Relaxed structures from a DFT study of atomic O adsorbed on Ru/Si-terminated CsCl-type RuSi(110) precovered with 13.4 O per nm²

They can include metastable forms and reference structures, such as a clean host or a free molecule. Learned potentials proposed many of the starting structures, and made any amorphous part.

A slab (O13Ru32Si32), relaxed in rev-vdW-DF2 with the first 32 atoms held:
77
Lattice="10.1525 0 0 -3.3842 9.5719 0 0 0 22.5" pbc="T T F"
Ru 0.846 1.196 6
Si 3.384 1.196 6
Ru 5.922 1.196 6
Si 8.46 1.196 6
Si 0 3.59 6
Ru 2.538 3.59 6
Si 5.076 3.59 6
Ru 7.614 3.59 6
Ru -0.846 5.982 6
Si 1.692 5.982 6
Ru 4.23 5.982 6
Si 6.768 5.982 6
Si -1.692 8.375 6
Ru 0.846 8.375 6
Si 3.384 8.375 6
Ru 5.922 8.375 6
Si 0 0 8.072
Ru 2.538 0 8.072
Si 5.076 0 8.072
Ru 7.614 0 8.072
Ru -0.846 2.393 8.072
Si 1.692 2.393 8.072
Ru 4.23 2.393 8.072
Si 6.768 2.393 8.072
Si -1.692 4.786 8.072
Ru 0.846 4.786 8.072
Si 3.384 4.786 8.072
Ru 5.922 4.786 8.072
Ru -2.538 7.179 8.072
Si 0 7.179 8.072
Ru 2.538 7.179 8.072
Si 5.076 7.179 8.072
Ru 5.905 1.137 10.015
Ru 0.847 1.198 10.024
Ru 2.521 3.599 10.012
Ru 7.649 3.617 10.023
Ru -0.82 5.997 10.034
Ru 4.226 5.982 10.014
Ru 0.831 8.327 10.049
Si 8.48 1.178 10.14
Si 0.002 3.603 10.149
Si 5.059 3.567 10.139
Si 1.727 5.933 10.107
Si 3.376 8.337 10.119
Ru 5.913 8.365 10.059
Si 3.372 1.217 10.166
Si 6.766 6.003 10.23
Si -1.771 8.377 10.179
Ru 2.561 0.004 12.04
Ru 5.872 4.731 12.088
Ru 0.789 4.861 12.111
Ru 2.507 7.12 12.073
Ru 4.227 2.427 12.159
Ru -0.872 2.559 12.185
Ru -2.365 7.061 12.153
Si 0.047 7.348 12.227
Ru 4.047 9.441 12.169
O 7.37 1.879 12.284
Si 5.006 0.212 12.927
O 9.284 0.558 12.987
O 0.854 3.045 13.021
Si 8.036 4.46 13.043
O 4.201 7.663 13.031
O 2.452 5.402 13.136
Si -2.947 9.178 13.239
Si 6.237 2.384 13.448
Si 5.476 6.658 13.437
Si 2.246 2.212 13.537
O 0.792 8.404 13.523
O -1.265 5.721 13.628
Si 3.692 4.373 13.677
O 1.525 0.719 14.031
O 6.562 7.813 14.105
O 5.994 0.853 14.178
O 7.188 3.519 14.23
O 4.7 5.519 14.441
O 2.812 3.325 14.684

A slab (O13Ru32Si32), relaxed in rev-vdW-DF2 with the first 32 atoms held:
77
Lattice="10.1525 0 0 -3.3842 9.5719 0 0 0 22.5" pbc="T T F"
Ru 0.846 1.196 6
Si 3.384 1.196 6
Ru 5.922 1.196 6
Si 8.46 1.196 6
Si 0 3.59 6
Ru 2.538 3.59 6
Si 5.076 3.59 6
Ru 7.614 3.59 6
Ru -0.846 5.982 6
Si 1.692 5.982 6
Ru 4.23 5.982 6
Si 6.768 5.982 6
Si -1.692 8.375 6
Ru 0.846 8.375 6
Si 3.384 8.375 6
Ru 5.922 8.375 6
Si 0 0 8.072
Ru 2.538 0 8.072
Si 5.076 0 8.072
Ru 7.614 0 8.072
Ru -0.846 2.393 8.072
Si 1.692 2.393 8.072
Ru 4.23 2.393 8.072
Si 6.768 2.393 8.072
Si -1.692 4.786 8.072
Ru 0.846 4.786 8.072
Si 3.384 4.786 8.072
Ru 5.922 4.786 8.072
Ru -2.538 7.179 8.072
Si 0 7.179 8.072
Ru 2.538 7.179 8.072
Si 5.076 7.179 8.072
Ru 5.912 1.206 10.031
Ru 2.505 3.555 10.044
Ru 7.617 3.595 10.049
Ru -0.841 5.986 10.046
Ru 4.236 5.98 10.046
Ru 0.868 8.351 10.022
Ru 0.795 1.147 10.052
Si 3.433 1.186 10.144
Si 8.441 1.257 10.08
Si -0.022 3.6 10.095
Si 1.69 5.962 10.142
Ru 5.92 8.325 10.069
Si 5.089 3.603 10.167
Si 6.815 5.965 10.163
Si -1.64 8.34 10.159
Si 3.316 8.417 10.198
Ru 2.554 0.059 12.033
Si 4.733 7.369 12.005
Ru 7.854 0.187 12.096
Ru -0.805 2.45 12.101
Ru 4.183 2.448 12.136
Ru 0.784 4.742 12.115
Ru 2.446 7.004 12.148
Ru 5.995 4.785 12.175
Ru 7.513 7.326 12.173
Si 0.17 0.144 12.281
Si 1.833 2.508 12.822
O 2.678 9.009 12.976
O 0.655 6.525 13.065
O 5.775 6.704 13.114
O -0.837 4.186 13.151
Si 4.785 0.413 13.259
O 7.787 1.841 13.267
O 4.305 4.184 13.253
Si -0.584 7.533 13.297
O 0.927 1.225 13.522
Si 2.898 4.946 13.565
Si 7.916 4.975 13.644
Si 6.537 2.862 13.672
O 0.211 8.93 13.968
O 1.919 3.68 14.081
O 5.376 1.731 14.204
O 2.991 6.388 14.2
O -1.676 6.499 14.189
O 7.266 3.909 14.787

A slab (O13Ru32Si32), relaxed in rev-vdW-DF2 with the first 32 atoms held:
77
Lattice="10.1525 0 0 -3.3842 9.5719 0 0 0 22.5" pbc="T T F"
Ru 0.846 1.196 6
Si 3.384 1.196 6
Ru 5.922 1.196 6
Si 8.46 1.196 6
Si 0 3.59 6
Ru 2.538 3.59 6
Si 5.076 3.59 6
Ru 7.614 3.59 6
Ru -0.846 5.982 6
Si 1.692 5.982 6
Ru 4.23 5.982 6
Si 6.768 5.982 6
Si -1.692 8.375 6
Ru 0.846 8.375 6
Si 3.384 8.375 6
Ru 5.922 8.375 6
Si 0 0 8.072
Ru 2.538 0 8.072
Si 5.076 0 8.072
Ru 7.614 0 8.072
Ru -0.846 2.393 8.072
Si 1.692 2.393 8.072
Ru 4.23 2.393 8.072
Si 6.768 2.393 8.072
Si -1.692 4.786 8.072
Ru 0.846 4.786 8.072
Si 3.384 4.786 8.072
Ru 5.922 4.786 8.072
Ru -2.538 7.179 8.072
Si 0 7.179 8.072
Ru 2.538 7.179 8.072
Si 5.076 7.179 8.072
Ru 5.929 1.183 10.043
Ru 2.507 3.57 10.036
Ru 7.629 3.596 10.033
Ru -0.842 5.99 10.042
Ru 0.867 8.353 10.018
Ru 5.931 8.408 10.029
Ru 0.814 1.171 10.052
Si 3.388 1.153 10.122
Si 8.399 1.225 10.101
Si -0.017 3.581 10.077
Si 5.081 3.565 10.125
Si 1.694 5.97 10.118
Ru 4.242 6 10.056
Si 3.373 8.378 10.129
Si 6.783 5.947 10.222
Si -1.668 8.294 10.171
Ru -0.875 9.565 12.033
Ru 4.092 2.319 12.114
Ru -0.789 2.386 12.063
Ru 0.81 4.752 12.118
Ru 2.515 7.136 12.094
Ru 7.416 7.26 12.133
Ru 4.352 9.505 12.09
Si 0.134 0.056 12.234
Ru 5.898 4.674 12.159
Si 1.742 2.394 12.932
Si 4.795 6.659 12.918
O -0.869 4.181 13.032
O 0.773 6.573 13.05
O 7.794 1.688 13.138
O 2.64 8.931 13.069
O 4.223 3.999 13.2
Si 4.733 0.374 13.31
Si -0.598 7.474 13.251
Si 2.815 4.79 13.438
O 5.635 7.918 13.53
O 0.759 1.139 13.57
Si 6.568 2.741 13.602
Si 7.862 4.955 13.566
O 3.473 6.206 14.041
O 0.169 8.888 13.99
O 5.433 1.635 14.229
O 1.898 3.593 14.189
O -1.595 6.414 14.171
O 7.337 3.783 14.687

A slab (O14Ru32Si32), relaxed in rev-vdW-DF2 with the first 32 atoms held:
78
Lattice="10.1525 0 0 -3.3842 9.5719 0 0 0 22.5" pbc="T T F"
Ru 0.846 1.196 6
Si 3.384 1.196 6
Ru 5.922 1.196 6
Si 8.46 1.196 6
Si 0 3.59 6
Ru 2.538 3.59 6
Si 5.076 3.59 6
Ru 7.614 3.59 6
Ru -0.846 5.982 6
Si 1.692 5.982 6
Ru 4.23 5.982 6
Si 6.768 5.982 6
Si -1.692 8.375 6
Ru 0.846 8.375 6
Si 3.384 8.375 6
Ru 5.922 8.375 6
Si 0 0 8.072
Ru 2.538 0 8.072
Si 5.076 0 8.072
Ru 7.614 0 8.072
Ru -0.846 2.393 8.072
Si 1.692 2.393 8.072
Ru 4.23 2.393 8.072
Si 6.768 2.393 8.072
Si -1.692 4.786 8.072
Ru 0.846 4.786 8.072
Si 3.384 4.786 8.072
Ru 5.922 4.786 8.072
Ru -2.538 7.179 8.072
Si 0 7.179 8.072
Ru 2.538 7.179 8.072
Si 5.076 7.179 8.072
Ru 0.841 1.198 10.039
Ru 7.622 3.577 10.046
Ru 4.237 5.938 10.011
Ru 5.919 8.376 10.034
Si 3.377 1.222 10.101
Ru 5.891 1.174 10.053
Si 8.477 1.203 10.144
Si 0.053 3.592 10.138
Ru 2.53 3.591 10.054
Si 5.078 3.588 10.149
Ru -0.848 5.926 10.062
Ru 0.81 8.326 10.065
Si -1.697 8.444 10.066
Si 3.45 8.404 10.145
Si 1.711 5.959 10.196
Si 6.681 6.035 10.176
Si 8.129 5.023 11.971
Ru 2.648 7.238 12.034
Ru -2.351 7.385 12.019
Ru 2.574 0.125 12.103
Ru -0.706 2.354 12.145
Ru 4.2 2.408 12.126
Ru 7.643 0.109 12.151
Ru 5.855 4.659 12.159
Ru 0.717 4.946 12.234
Si 0.424 7.744 12.518
Si 5.408 0.388 12.89
O -1.001 4.193 13.003
O 6.044 6.647 12.98
O 4.077 4.168 13.123
O 2.58 1.827 13.174
O 7.827 1.853 13.337
O -0.221 6.498 13.33
Si 4.811 7.651 13.348
O -2.329 8.996 13.269
Si 2.81 5.148 13.358
Si 6.497 2.766 13.619
Si 9.964 0.437 13.705
Si 1.187 2.613 13.678
O 1.134 8.781 13.681
O 3.593 6.576 13.996
O 5.427 1.595 14.107
O 6.54 4.212 14.238
O 1.749 4.113 14.276
O 5.459 8.894 14.33
O 0.521 1.525 14.787

A slab (O14Ru32Si32), relaxed in rev-vdW-DF2 with the first 32 atoms held:
78
Lattice="10.1525 0 0 -3.3842 9.5719 0 0 0 22.5" pbc="T T F"
Ru 0.846 1.196 6
Si 3.384 1.196 6
Ru 5.922 1.196 6
Si 8.46 1.196 6
Si 0 3.59 6
Ru 2.538 3.59 6
Si 5.076 3.59 6
Ru 7.614 3.59 6
Ru -0.846 5.982 6
Si 1.692 5.982 6
Ru 4.23 5.982 6
Si 6.768 5.982 6
Si -1.692 8.375 6
Ru 0.846 8.375 6
Si 3.384 8.375 6
Ru 5.922 8.375 6
Si 0 0 8.072
Ru 2.538 0 8.072
Si 5.076 0 8.072
Ru 7.614 0 8.072
Ru -0.846 2.393 8.072
Si 1.692 2.393 8.072
Ru 4.23 2.393 8.072
Si 6.768 2.393 8.072
Si -1.692 4.786 8.072
Ru 0.846 4.786 8.072
Si 3.384 4.786 8.072
Ru 5.922 4.786 8.072
Ru -2.538 7.179 8.072
Si 0 7.179 8.072
Ru 2.538 7.179 8.072
Si 5.076 7.179 8.072
Ru 0.845 1.213 10.036
Ru 5.932 1.186 10.034
Ru 2.525 3.583 10.042
Ru 7.662 3.597 10.011
Ru 4.204 5.999 10.04
Si 8.471 1.233 10.094
Si 5.042 3.542 10.087
Si 6.692 5.921 10.125
Ru -0.847 5.966 10.069
Si 1.682 6.008 10.128
Ru 0.834 8.364 10.051
Si 3.379 8.412 10.08
Ru 5.952 8.378 10.086
Si -1.669 8.565 10.105
Si 3.387 1.215 10.227
Si -0.002 3.691 10.176
Ru -2.027 7.21 11.923
Ru -0.741 2.444 12.029
Ru 2.655 7.285 12.049
Ru 7.728 0.013 12.065
Ru 4.249 2.439 12.149
Ru 5.809 4.491 12.054
Ru 2.484 0.13 12.211
Ru 0.836 4.866 12.17
Si 0.218 0.264 12.868
Si 3.712 5.173 12.859
O 6.529 6.391 12.905
O 7.758 1.787 12.972
Si 5.317 7.509 12.986
O 1.061 6.68 13.092
O 2.686 9.038 13.131
O 2.574 1.963 13.285
Si 4.85 0.515 13.49
Si 6.712 2.951 13.6
Si -0.324 7.46 13.581
Si 1.315 3.026 13.7
O 2.477 4.422 13.688
O 4.121 6.611 13.777
O 6.013 8.795 13.821
O 0.234 1.636 13.858
Si -0.819 4.611 14.197
O 0.315 8.981 14.161
O 5.602 1.792 14.333
O 7.87 3.862 14.481
O -0.879 6.24 14.63
O 0.424 3.808 14.944

A slab (O14Ru32Si32), relaxed in rev-vdW-DF2 with the first 32 atoms held:
78
Lattice="10.1525 0 0 -3.3842 9.5719 0 0 0 22.5" pbc="T T F"
Ru 0.846 1.196 6
Si 3.384 1.196 6
Ru 5.922 1.196 6
Si 8.46 1.196 6
Si 0 3.59 6
Ru 2.538 3.59 6
Si 5.076 3.59 6
Ru 7.614 3.59 6
Ru -0.846 5.982 6
Si 1.692 5.982 6
Ru 4.23 5.982 6
Si 6.768 5.982 6
Si -1.692 8.375 6
Ru 0.846 8.375 6
Si 3.384 8.375 6
Ru 5.922 8.375 6
Si 0 0 8.072
Ru 2.538 0 8.072
Si 5.076 0 8.072
Ru 7.614 0 8.072
Ru -0.846 2.393 8.072
Si 1.692 2.393 8.072
Ru 4.23 2.393 8.072
Si 6.768 2.393 8.072
Si -1.692 4.786 8.072
Ru 0.846 4.786 8.072
Si 3.384 4.786 8.072
Ru 5.922 4.786 8.072
Ru -2.538 7.179 8.072
Si 0 7.179 8.072
Ru 2.538 7.179 8.072
Si 5.076 7.179 8.072
Ru 5.93 1.184 10.008
Ru 7.627 3.575 10.035
Ru -0.831 5.979 10.04
Ru 0.846 8.392 9.996
Ru 5.92 8.388 10.049
Ru 0.847 1.15 10.064
Si -0.029 3.562 10.129
Ru 2.55 3.618 10.058
Si 5.094 3.57 10.067
Si 1.66 6.029 10.086
Ru 4.226 6.039 10.073
Si 3.351 8.422 10.106
Si 3.346 1.21 10.216
Si 8.393 1.194 10.195
Si 6.844 5.966 10.151
Si -1.69 8.308 10.202
Ru 0.862 4.747 12.033
Ru 5.87 4.774 12.031
Ru -0.745 2.28 12.098
Ru 4.325 2.385 12.095
Ru 2.433 7.262 12.058
Ru -0.739 9.472 12.084
Ru 7.404 7.262 12.23
Ru 4.364 9.367 12.218
Si 0.333 0.12 12.355
Si 4.804 6.928 12.366
Si 3.2 4.465 12.581
O 6.017 2.99 13.03
O 0.839 6.524 13.006
O 2.468 9.051 13.049
O -0.714 4.056 13.122
O 7.155 5.558 13.407
O 8.104 1.396 13.472
O 4.032 5.706 13.451
O 0.829 1.303 13.641
Si 2.342 2.043 13.555
Si -0.556 7.287 13.565
O 2.165 3.713 13.76
Si 4.651 0.511 13.897
O 0.187 8.699 14.115
Si 6.916 2.271 14.203
Si 8.392 4.798 14.161
O 3.432 1.526 14.663
O -0.952 6.117 14.755
O 5.895 1.195 14.884
O 7.689 3.531 14.982

A slab (O14Ru32Si32), relaxed in rev-vdW-DF2 with the first 32 atoms held:
78
Lattice="10.1525 0 0 -3.3842 9.5719 0 0 0 22.5" pbc="T T F"
Ru 0.846 1.196 6
Si 3.384 1.196 6
Ru 5.922 1.196 6
Si 8.46 1.196 6
Si 0 3.59 6
Ru 2.538 3.59 6
Si 5.076 3.59 6
Ru 7.614 3.59 6
Ru -0.846 5.982 6
Si 1.692 5.982 6
Ru 4.23 5.982 6
Si 6.768 5.982 6
Si -1.692 8.375 6
Ru 0.846 8.375 6
Si 3.384 8.375 6
Ru 5.922 8.375 6
Si 0 0 8.072
Ru 2.538 0 8.072
Si 5.076 0 8.072
Ru 7.614 0 8.072
Ru -0.846 2.393 8.072
Si 1.692 2.393 8.072
Ru 4.23 2.393 8.072
Si 6.768 2.393 8.072
Si -1.692 4.786 8.072
Ru 0.846 4.786 8.072
Si 3.384 4.786 8.072
Ru 5.922 4.786 8.072
Ru -2.538 7.179 8.072
Si 0 7.179 8.072
Ru 2.538 7.179 8.072
Si 5.076 7.179 8.072
Ru 5.934 1.184 10.009
Ru 7.628 3.58 10.022
Ru -0.839 5.999 10.043
Ru 0.858 8.386 9.99
Ru 5.904 8.406 10.036
Ru 0.849 1.155 10.053
Si -0.036 3.54 10.095
Ru 2.544 3.623 10.068
Si 5.069 3.564 10.076
Si 1.666 5.995 10.097
Ru 4.257 6.036 10.093
Si 3.346 8.403 10.127
Si 3.342 1.179 10.159
Si 8.361 1.192 10.178
Si 6.827 5.977 10.23
Si -1.728 8.289 10.16
Ru 0.772 4.702 12.021
Ru 4.257 2.248 12.088
Ru 9.343 2.259 12.078
Ru 5.96 4.652 12.067
Ru 2.414 7.188 12.088
Ru -0.77 9.439 12.053
Ru 4.281 9.421 12.144
Ru 7.38 7.285 12.198
Si 0.288 0.108 12.313
Si 3.018 4.187 12.607
Si 4.659 6.538 12.577
O 5.948 2.845 12.945
O -0.842 4.055 13.021
O 0.804 6.438 13.071
O 2.501 8.943 13.108
Si -0.583 7.323 13.316
O 8.058 1.402 13.45
O 5.54 7.641 13.396
O 3.894 5.313 13.526
Si 2.209 1.821 13.601
Si 7.91 4.802 13.588
O 0.718 1.062 13.744
O 1.952 3.471 13.747
Si 4.642 0.435 13.887
O 0.149 8.642 14.082
Si 6.846 2.244 14.181
O -1.588 6.259 14.198
O 3.409 1.452 14.649
O 7.477 3.655 14.78
O 5.863 1.151 14.883

A slab (O14Ru32Si32), relaxed in rev-vdW-DF2 with the first 32 atoms held:
78
Lattice="10.1525 0 0 -3.3842 9.5719 0 0 0 22.5" pbc="T T F"
Ru 0.846 1.196 6
Si 3.384 1.196 6
Ru 5.922 1.196 6
Si 8.46 1.196 6
Si 0 3.59 6
Ru 2.538 3.59 6
Si 5.076 3.59 6
Ru 7.614 3.59 6
Ru -0.846 5.982 6
Si 1.692 5.982 6
Ru 4.23 5.982 6
Si 6.768 5.982 6
Si -1.692 8.375 6
Ru 0.846 8.375 6
Si 3.384 8.375 6
Ru 5.922 8.375 6
Si 0 0 8.072
Ru 2.538 0 8.072
Si 5.076 0 8.072
Ru 7.614 0 8.072
Ru -0.846 2.393 8.072
Si 1.692 2.393 8.072
Ru 4.23 2.393 8.072
Si 6.768 2.393 8.072
Si -1.692 4.786 8.072
Ru 0.846 4.786 8.072
Si 3.384 4.786 8.072
Ru 5.922 4.786 8.072
Ru -2.538 7.179 8.072
Si 0 7.179 8.072
Ru 2.538 7.179 8.072
Si 5.076 7.179 8.072
Ru 0.847 1.194 10.036
Ru 2.532 3.633 10.022
Ru 4.253 5.978 10.025
Ru 0.851 8.396 10.018
Si 3.347 1.215 10.108
Ru 5.964 1.239 10.066
Si 8.477 1.153 10.08
Si 5.056 3.618 10.149
Ru 7.625 3.647 10.06
Ru -0.871 5.998 10.07
Si 1.71 6.037 10.142
Si -1.717 8.377 10.145
Si 3.394 8.377 10.125
Ru 5.929 8.367 10.054
Si 0.081 3.547 10.2
Si 6.736 5.997 10.164
Si -1.325 4.575 12.011
Ru 9.069 2.233 12.101
Ru 4.192 2.362 12.054
Ru 0.952 5.005 12.116
Ru 4.262 9.531 12.09
Ru 2.384 0.033 12.156
Ru 6.049 4.601 12.199
Ru -2.481 7.141 12.192
Ru 2.576 7.3 12.171
Si 6.561 2.143 12.454
O 0.634 3.075 13.029
O 4.063 0.638 13.099
O 7.792 5.255 13.122
O 2.741 5.494 13.054
O -0.814 7.836 13.173
O 4.285 7.803 13.199
O 9.189 0.578 13.269
Si 3.94 4.439 13.29
Si 1.855 2.089 13.499
Si 5.646 6.928 13.469
Si 1.98 9.274 13.504
Si 0.621 7.152 13.68
Si -2.922 9.425 13.666
O 6.442 0.951 13.828
O 3.115 3.12 14.054
O 0.36 5.643 14.096
O 5.091 5.474 14.164
O 6.676 7.961 14.361
O 1.216 1.011 14.644
O 1.338 8.301 14.701

A slab (O13Ru32Si32), relaxed in rev-vdW-DF2 with the first 32 atoms held:
77
Lattice="10.1525 0 0 -3.3842 9.5719 0 0 0 22.5" pbc="T T F"
Ru 0.846 1.196 6
Si 3.384 1.196 6
Ru 5.922 1.196 6
Si 8.46 1.196 6
Si 0 3.59 6
Ru 2.538 3.59 6
Si 5.076 3.59 6
Ru 7.614 3.59 6
Ru -0.846 5.982 6
Si 1.692 5.982 6
Ru 4.23 5.982 6
Si 6.768 5.982 6
Si -1.692 8.375 6
Ru 0.846 8.375 6
Si 3.384 8.375 6
Ru 5.922 8.375 6
Si 0 0 8.072
Ru 2.538 0 8.072
Si 5.076 0 8.072
Ru 7.614 0 8.072
Ru -0.846 2.393 8.072
Si 1.692 2.393 8.072
Ru 4.23 2.393 8.072
Si 6.768 2.393 8.072
Si -1.692 4.786 8.072
Ru 0.846 4.786 8.072
Si 3.384 4.786 8.072
Ru 5.922 4.786 8.072
Ru -2.538 7.179 8.072
Si 0 7.179 8.072
Ru 2.538 7.179 8.072
Si 5.076 7.179 8.072
Ru 5.899 1.21 10.032
Ru 2.527 3.583 10.029
Ru 7.658 3.561 10.048
Ru 0.849 8.404 9.998
Ru 5.847 8.383 10.021
Ru 0.87 1.108 10.064
Si 5.108 3.588 10.091
Ru -0.825 6.004 10.058
Si 1.644 6.018 10.104
Si -1.831 8.269 10.139
Si 3.312 8.456 10.096
Si 8.394 1.196 10.214
Si 0.003 3.577 10.181
Si 6.808 5.92 10.153
Ru 4.191 5.993 10.152
Si 3.347 1.169 10.416
Ru -0.611 2.248 12.136
Ru 4.291 2.579 12.084
Ru 1.024 4.735 12.126
Ru 5.98 4.737 12.11
Ru 7.257 7.199 12.124
Ru 2.476 7.254 12.077
Ru -0.604 8.717 12.122
Ru 4.314 9.448 12.199
Si 0.552 0.062 12.344
Si 3.443 4.773 12.256
Si 4.908 7.064 12.359
O 2.433 9.13 13.131
Si 2.721 1.194 13.276
O 5.923 2.975 13.323
O -0.404 3.94 13.302
O 7.478 5.464 13.312
O 1.147 6.369 13.296
O 8.141 1.421 13.447
O 4.045 5.961 13.441
O 1.038 1.253 13.575
Si 0.001 7.313 14.108
Si -1.538 4.751 14.219
Si 7.009 2.269 14.314
Si 5.051 0.077 14.538
O 3.7 1.057 14.609
O -0.776 6.042 14.929
O 7.862 3.506 15.041
O 1.021 8.226 15.119
O 6.213 1.096 15.187
